Relaxed structures from a DFT study of C on Si's site next to Sc on Si's site in SiC (P63mc); 4H polytype

They can include metastable forms, forms that only their symmetry keeps from distorting, and reference structures, such as a clean host or a free molecule. Many lattices were held, and may come from another functional. Learned potentials proposed many of the starting structures, and made any amorphous part.

A supercell with the defect (49 C, 1 Sc and 46 Si atoms, net moment 1 μB), relaxed in r2SCAN:
96
Lattice="9.2337 5.3311 0 -9.2337 5.3311 0 0 5.3311 10.0772" pbc="T T T"
Si 1.569 2.685 0.009
Si -6.131 5.334 0.008
Si -3.072 5.33 -0.001
Si 0.013 5.353 0.009
Si -1.544 7.963 0
C -1.534 2.649 1.855
C 1.544 2.672 1.898
C -6.156 5.333 1.894
C -3.078 5.324 1.892
C -0.001 5.331 1.897
C 3.073 5.329 1.893
C -4.614 7.991 1.893
C -1.538 7.986 1.893
C 1.537 7.998 1.885
C 4.616 7.994 1.888
C -0.016 10.671 1.856
C 6.165 5.326 1.987
Si 0.004 1.776 2.508
Si -4.62 4.435 2.517
Si -1.539 4.438 2.516
Si 1.535 4.45 2.535
Si 4.63 4.448 2.516
Si -6.151 7.112 2.525
Si -3.076 7.103 2.526
Si 0.001 7.108 2.517
Si 3.079 7.104 2.515
Si 6.155 7.088 2.521
Si -1.553 9.764 2.531
Si 1.535 9.775 2.504
C -1.544 4.442 4.421
C 1.514 4.453 4.444
C -6.161 7.113 4.42
C -3.074 7.097 4.43
C 0.013 7.111 4.405
C 3.077 7.102 4.407
C 6.162 7.112 4.424
C -1.527 9.737 4.449
C -4.63 9.767 4.419
C 1.531 9.775 4.398
C 4.6 9.764 4.407
C -0.003 12.432 4.403
Si -3.095 5.319 5.043
Si 3.074 5.328 5.037
Si -7.706 8.003 5.041
Si -4.618 8 5.038
Si 1.549 8.002 5.028
Si 4.615 7.987 5.032
Si 7.697 7.994 5.037
Si -3.076 10.649 5.03
Si -0.003 10.656 5.035
Si 3.065 10.664 5.027
Si -0.029 5.367 5.059
Si -1.518 7.951 5.063
C -4.611 8.001 6.917
C 1.565 8.012 6.921
C 4.602 7.958 6.911
C 5.947 10.538 6.897
C -3.055 10.619 6.928
C -6.162 10.657 6.922
C -0.005 10.664 6.92
C 3.035 10.667 6.908
C -1.526 13.326 6.916
C 1.513 13.368 6.932
C -0.095 5.485 6.989
C -1.453 7.837 6.99
Si 1.583 6.256 7.571
Si -3.05 8.825 7.574
Si 6.147 8.808 7.56
Si -6.158 8.893 7.564
Si 0.052 8.907 7.569
Si 3.094 8.895 7.556
Si -4.609 11.518 7.563
Si -1.534 11.544 7.563
Si 1.516 11.573 7.565
Si 4.548 11.577 7.56
Si -0.039 14.272 7.576
C -1.036 6.51 7.687
C -1.156 6.442 9.097
C 6.161 8.698 9.392
C 4.46 11.645 9.392
C 1.607 6.244 9.455
C -6.17 8.914 9.456
C -3.078 8.88 9.455
C 0.052 8.937 9.453
C 3.095 8.895 9.451
C -4.615 11.525 9.455
C -1.52 11.523 9.457
C 1.52 11.567 9.456
C -0.009 14.221 9.457
Sc 6.291 10.734 9.888
Si -1.493 8.073 10.033
Si -9.149 10.665 10.034
Si 3.068 10.679 10.073
Si -4.606 13.307 10.073
Si 1.543 13.332 10.074
Si 4.588 13.336 10.073

A supercell with the defect (49 C, 1 Sc and 46 Si atoms, net moment 1 μB), relaxed in HSE06:
96
Lattice="9.2337 5.3311 0 -9.2337 5.3311 0 0 5.3311 10.0772" pbc="T T T"
Si 1.57 2.685 0.01
Si -6.131 5.335 0.008
Si 0.015 5.353 0.009
Si -1.543 7.962 -0.001
C -1.534 2.648 1.855
C 1.544 2.672 1.899
C -6.156 5.334 1.894
C -3.078 5.324 1.893
C -0.001 5.33 1.898
C 3.073 5.329 1.894
C -4.614 7.991 1.893
C -1.537 7.986 1.893
C 1.537 7.998 1.885
C 4.616 7.994 1.888
C -0.016 10.67 1.856
C 6.166 5.326 1.988
Si 0.004 1.776 2.508
Si -4.621 4.435 2.517
Si -1.539 4.438 2.516
Si 4.63 4.448 2.517
Si 1.535 4.45 2.536
Si -6.151 7.112 2.525
Si -3.075 7.104 2.526
Si 0.001 7.108 2.517
Si 3.079 7.104 2.514
Si 6.155 7.088 2.522
Si -1.552 9.763 2.533
Si 1.535 9.775 2.504
C -1.544 4.442 4.421
C 1.513 4.453 4.446
C -6.161 7.113 4.42
C -3.074 7.097 4.431
C 0.014 7.11 4.405
C 3.077 7.102 4.407
C 6.162 7.112 4.424
C -4.63 9.767 4.42
C 1.53 9.775 4.398
C 4.599 9.763 4.406
C -0.003 12.432 4.404
C -1.527 9.736 4.451
Si -3.097 5.317 5.039
Si 3.073 5.328 5.037
Si -7.706 8.002 5.041
Si -4.618 8 5.037
Si 1.549 8.002 5.028
Si 4.614 7.986 5.031
Si 7.697 7.994 5.036
Si -3.076 10.649 5.029
Si -0.003 10.656 5.035
Si 3.064 10.664 5.026
Si -0.03 5.367 5.06
Si -1.518 7.95 5.064
C -4.611 8.002 6.917
C 1.566 8.012 6.921
C 4.601 7.957 6.911
C 5.942 10.535 6.894
C -3.055 10.617 6.927
C -6.162 10.656 6.922
C -0.006 10.664 6.92
C 3.033 10.667 6.908
C -1.526 13.327 6.916
C 1.512 13.369 6.932
C -0.098 5.489 6.992
C -1.451 7.832 6.993
Si 1.583 6.257 7.571
Si -3.048 8.824 7.574
Si 6.145 8.804 7.559
Si -6.158 8.893 7.563
Si 0.053 8.907 7.569
Si 3.095 8.895 7.557
Si -4.61 11.516 7.563
Si -1.534 11.544 7.563
Si 1.515 11.573 7.565
Si 4.543 11.578 7.559
Si -0.04 14.275 7.577
C -1.029 6.514 7.689
C -1.153 6.444 9.093
C 6.162 8.699 9.392
C 4.461 11.646 9.391
C 1.608 6.245 9.456
C -6.171 8.915 9.456
C -3.078 8.88 9.456
C 0.054 8.938 9.454
C 3.096 8.895 9.451
C -4.614 11.525 9.455
C -1.519 11.523 9.456
C 1.52 11.568 9.456
C -0.009 14.221 9.458
Sc 6.291 10.735 9.889
Si -1.492 8.076 10.033
Si -9.145 10.665 10.033
Si -3.072 10.662 10.076
Si 3.067 10.679 10.072
Si -4.606 13.306 10.072
Si 1.544 13.332 10.073
Si 4.587 13.338 10.072

A supercell with the defect (49 C, 1 Sc and 46 Si atoms, net moment 1 μB), relaxed in PBEsol:
96
Lattice="9.2337 5.3311 0 -9.2337 5.3311 0 0 5.3311 10.0772" pbc="T T T"
Si 1.566 2.683 0.01
Si -6.133 5.332 0.009
Si 0.012 5.352 0.01
Si -1.543 7.965 0.002
C -1.535 2.649 1.856
C 1.543 2.672 1.899
C -6.157 5.333 1.895
C -3.079 5.325 1.892
C -0.002 5.329 1.898
C 3.071 5.328 1.894
C -4.616 7.99 1.894
C -1.537 7.986 1.894
C 1.537 7.997 1.886
C 4.617 7.995 1.89
C -0.017 10.67 1.857
C 6.165 5.326 1.971
Si 0.003 1.775 2.509
Si -4.619 4.437 2.519
Si -1.54 4.437 2.517
Si 1.534 4.449 2.537
Si 4.629 4.447 2.511
Si -6.152 7.111 2.526
Si -3.076 7.103 2.527
Si 0.001 7.107 2.518
Si 3.079 7.104 2.515
Si 6.155 7.088 2.517
Si -1.553 9.763 2.529
Si 1.534 9.775 2.504
C -1.543 4.442 4.421
C 1.514 4.453 4.446
C -6.16 7.113 4.421
C -3.074 7.097 4.429
C 0.014 7.111 4.405
C 3.078 7.103 4.407
C 6.163 7.112 4.421
C -1.527 9.737 4.448
C -4.629 9.768 4.415
C 1.531 9.775 4.398
C 4.603 9.766 4.41
C -0.002 12.432 4.404
Si 3.074 5.328 5.036
Si -7.705 8.002 5.042
Si -4.616 8.001 5.036
Si 1.549 8.002 5.028
Si 4.617 7.988 5.031
Si 7.698 7.995 5.036
Si -3.076 10.65 5.028
Si -0.003 10.657 5.035
Si 3.066 10.665 5.028
Si -3.089 5.321 5.053
Si -0.029 5.365 5.062
Si -1.519 7.951 5.064
C -4.61 8.002 6.916
C 1.564 8.011 6.921
C 4.603 7.96 6.911
C -3.055 10.618 6.926
C 5.974 10.553 6.911
C -6.162 10.657 6.922
C -0.006 10.664 6.92
C 3.036 10.667 6.909
C -1.525 13.327 6.915
C 1.513 13.37 6.933
C -0.106 5.488 6.99
C -1.457 7.826 6.99
Si 1.579 6.254 7.57
Si -3.046 8.824 7.572
Si 6.151 8.817 7.559
Si -6.156 8.891 7.564
Si 0.047 8.904 7.568
Si 3.095 8.896 7.558
Si -4.607 11.517 7.564
Si -1.535 11.547 7.563
Si 1.517 11.574 7.567
Si 4.557 11.576 7.56
Si -0.039 14.277 7.575
C -1.05 6.502 7.677
C -1.156 6.443 9.096
C 6.158 8.701 9.396
C 4.465 11.641 9.395
C 1.605 6.243 9.455
C -6.17 8.912 9.456
C -3.079 8.882 9.455
C 0.05 8.934 9.452
C 3.093 8.893 9.452
C -4.616 11.526 9.455
C -1.521 11.525 9.456
C 1.521 11.565 9.457
C -0.009 14.22 9.458
Sc 6.297 10.736 9.874
Si -1.497 8.07 10.036
Si -9.153 10.666 10.036
Si -3.073 10.663 10.076
Si 3.067 10.676 10.075
Si -4.611 13.307 10.075
Si 1.543 13.331 10.074
Si 4.591 13.336 10.075

A supercell with the defect (49 C, 1 Sc and 46 Si atoms, net moment 1 μB), relaxed in RPBE:
96
Lattice="9.2337 5.3311 0 -9.2337 5.3311 0 0 5.3311 10.0772" pbc="T T T"
Si 1.567 2.684 0.009
Si -6.131 5.333 0.009
Si 0.013 5.353 0.01
Si -1.543 7.963 0.001
C -1.535 2.648 1.856
C 1.543 2.672 1.899
C -6.156 5.333 1.895
C -3.079 5.325 1.892
C -0.001 5.329 1.898
C 3.072 5.328 1.894
C -4.615 7.99 1.894
C -1.537 7.986 1.894
C 1.537 7.997 1.885
C 4.617 7.994 1.889
C -0.018 10.67 1.857
C 6.164 5.325 1.981
Si 0.003 1.775 2.509
Si -4.62 4.436 2.519
Si -1.54 4.437 2.517
Si 1.535 4.449 2.537
Si 4.629 4.447 2.514
Si -6.152 7.111 2.526
Si -3.076 7.103 2.527
Si 0.001 7.107 2.518
Si 3.079 7.104 2.515
Si 6.155 7.088 2.52
Si -1.552 9.763 2.531
Si 1.534 9.775 2.504
C -1.543 4.442 4.42
C 1.514 4.453 4.445
C -6.161 7.113 4.42
C -3.074 7.097 4.429
C 0.014 7.11 4.405
C 3.078 7.103 4.407
C 6.163 7.113 4.422
C -1.527 9.737 4.449
C -4.63 9.768 4.417
C 1.531 9.775 4.398
C 4.602 9.765 4.409
C -0.002 12.432 4.403
Si -3.091 5.321 5.05
Si 3.074 5.328 5.036
Si -7.705 8.002 5.042
Si -4.617 8 5.036
Si 1.549 8.002 5.028
Si 4.616 7.988 5.031
Si 7.698 7.995 5.036
Si -3.076 10.65 5.027
Si -0.003 10.656 5.035
Si 3.066 10.664 5.027
Si -0.029 5.364 5.06
Si -1.52 7.952 5.063
C -4.61 8.002 6.916
C 1.564 8.011 6.92
C 4.602 7.96 6.911
C -3.055 10.618 6.926
C 5.969 10.551 6.907
C -6.162 10.657 6.922
C -0.006 10.664 6.92
C 3.036 10.667 6.908
C -1.524 13.327 6.915
C 1.513 13.369 6.932
C -0.102 5.484 6.988
C -1.458 7.831 6.989
Si 1.579 6.254 7.57
Si -3.047 8.825 7.571
Si 6.15 8.814 7.559
Si -6.156 8.891 7.563
Si 0.047 8.905 7.567
Si 3.095 8.896 7.558
Si -4.608 11.517 7.564
Si -1.535 11.546 7.563
Si 1.517 11.574 7.566
Si 4.554 11.576 7.559
Si -0.038 14.276 7.575
C -1.048 6.503 7.679
C -1.155 6.443 9.099
C 6.159 8.7 9.395
C 4.463 11.643 9.394
C 1.607 6.244 9.455
C -6.171 8.913 9.456
C -3.079 8.881 9.455
C 0.052 8.936 9.452
C 3.094 8.894 9.451
C -4.615 11.525 9.454
C -1.521 11.524 9.456
C 1.52 11.566 9.456
C -0.01 14.221 9.457
Sc 6.296 10.737 9.884
Si -1.495 8.072 10.036
Si -9.15 10.665 10.036
Si -3.072 10.662 10.076
Si 3.067 10.677 10.074
Si -4.609 13.306 10.074
Si 1.543 13.332 10.074
Si 4.589 13.337 10.074

A supercell with the defect (81 C, 1 Sc and 78 Si atoms, net moment 1 μB), relaxed in r2SCAN:
160
Lattice="-6.1558 10.6622 0 7.6948 -2.6655 -10.0772 -12.3116 -5.3311 0" pbc="T T T"
Si -6.162 -5.321 -10.072
Si -7.69 -2.657 -10.076
Si -1.571 -2.661 -10.073
Si 4.647 -2.649 -10.069
Si -3.075 0.001 -10.074
Si 3.093 0.035 -10.074
Si -4.626 2.634 -10.074
Si 0.044 5.33 -10.072
Si 3.085 5.316 -10.072
C -6.158 -5.327 -8.182
C -3.081 -5.327 -8.182
C -7.696 -2.665 -8.184
C -4.619 -2.662 -8.185
C -1.546 -2.665 -8.181
C 1.542 -2.683 -8.23
C 4.624 -2.661 -8.187
C -9.232 -0.005 -8.181
C -6.155 -0.003 -8.185
C -3.073 0.003 -8.187
C -0.002 -0.002 -8.195
C 3.079 0.003 -8.191
C -10.769 2.666 -8.189
C -7.692 2.66 -8.182
C -4.619 2.66 -8.181
C -1.541 2.668 -8.194
C 1.536 2.665 -8.191
C -3.089 5.343 -8.228
C 0.007 5.332 -8.187
C -6.154 5.332 -8.099
Si -4.614 -6.217 -7.557
Si -0.007 -3.571 -7.56
Si -6.157 -3.548 -7.551
Si -4.613 -0.886 -7.563
Si -1.541 -0.891 -7.558
Si 1.536 -0.895 -7.577
Si 4.618 -0.884 -7.556
Si -9.23 1.777 -7.557
Si -3.08 1.779 -7.558
Si -0.003 1.775 -7.563
Si 3.073 1.777 -7.56
Si -7.685 4.448 -7.559
Si -4.634 4.446 -7.559
Si -1.541 4.446 -7.573
Si 1.541 4.44 -7.552
Si -3.076 7.11 -7.572
Si 0.007 7.11 -7.556
Si -3.086 -3.552 -7.545
Si -7.691 -0.891 -7.549
Si -6.158 1.769 -7.545
C -7.696 -6.218 -5.664
C -9.251 -3.563 -5.672
C -10.772 -0.891 -5.661
C -4.603 -0.88 -5.672
C -1.538 -0.887 -5.663
C 1.533 -0.9 -5.682
C -12.311 1.779 -5.663
C -9.235 1.774 -5.664
C -3.076 1.779 -5.664
C -0.009 1.774 -5.672
C -10.775 4.443 -5.665
C -4.607 4.435 -5.656
C -1.541 4.448 -5.674
C -6.161 7.118 -5.657
C -3.082 7.107 -5.674
C -6.162 -3.545 -5.647
C -3.099 -3.541 -5.631
C -7.69 -0.898 -5.646
C -6.156 1.753 -5.631
C -7.709 4.433 -5.647
Si 3.067 -0.011 -5.051
Si -6.16 5.327 -5.052
Si -6.153 -5.329 -5.043
Si -7.712 -2.676 -5.029
Si -1.54 -2.662 -5.038
Si -4.643 -2.627 -5.016
Si -12.31 0.002 -5.04
Si -9.231 0.001 -5.042
Si -6.136 -0.042 -5.015
Si -3.065 0.008 -5.044
Si 0.001 -0.003 -5.046
Si -10.771 2.667 -5.041
Si -7.697 2.656 -5.031
Si -4.614 2.663 -5.038
Si -1.541 2.67 -5.045
Si 1.526 2.66 -5.045
Si -9.242 5.334 -5.032
Si -3.079 5.33 -5.041
Si -4.622 7.992 -5.042
Si -1.54 7.997 -5.041
C -9.263 -5.365 -3.17
C -7.907 -2.789 -3.176
C -10.814 -2.677 -3.167
C -9.225 0.002 -3.163
C -3.046 0.018 -3.15
C 0.005 -0.004 -3.154
C -13.847 2.668 -3.15
C -10.767 2.669 -3.154
C -4.617 2.666 -3.151
C -1.544 2.674 -3.155
C -12.304 5.337 -3.164
C -6.162 5.324 -3.154
C -3.076 5.335 -3.151
C -7.692 7.996 -3.151
C -4.62 7.983 -3.154
C -4.705 -2.512 -3.087
C -6.067 -0.155 -3.087
C -12.306 0.004 -3.149
C -7.679 2.629 -3.141
C -9.255 5.362 -3.142
Si -7.712 -4.522 -2.518
Si -10.772 -4.447 -2.52
Si -12.325 -1.772 -2.513
Si -9.308 -1.755 -2.516
Si -3.029 -1.742 -2.507
Si -7.67 0.828 -2.5
Si -13.845 0.892 -2.516
Si -10.764 0.896 -2.514
Si -4.562 0.911 -2.507
Si -1.516 0.903 -2.52
Si -15.397 3.534 -2.513
Si -6.157 3.548 -2.519
Si -12.301 3.556 -2.515
Si -9.233 3.553 -2.517
Si -3.074 3.561 -2.517
Si -7.696 6.22 -2.519
Si -4.622 6.211 -2.52
Si -10.81 6.269 -2.501
Si -6.145 8.884 -2.517
C -5.648 -1.486 -2.391
C -5.768 -1.555 -0.981
C -9.396 -1.685 -0.684
C -13.85 6.027 -0.687
C -10.764 -4.441 -0.624
C -12.341 -1.776 -0.62
C -13.848 0.892 -0.622
C -10.781 0.914 -0.621
C -7.698 0.882 -0.62
C -4.564 0.945 -0.625
C -1.521 0.899 -0.624
C -15.401 3.523 -0.619
C -12.292 3.533 -0.621
C -9.23 3.556 -0.626
C -6.156 3.552 -0.624
C -3.074 3.572 -0.624
C -10.777 6.219 -0.62
C -7.69 6.221 -0.624
C -4.621 6.209 -0.624
C -9.155 8.9 -0.623
C -6.131 8.886 -0.624
Sc -7.566 -2.596 -0.198
Si -10.79 -2.654 -0.001
Si -12.312 0.002 0
Si -6.111 0.074 -0.045
Si -13.847 2.665 0
Si -7.697 2.668 -0.003
Si -18.452 5.335 0
Si -15.386 5.305 -0.002
Si -9.229 5.329 -0.003
Si -6.156 5.327 -0.001
Si -10.682 7.997 -0.043
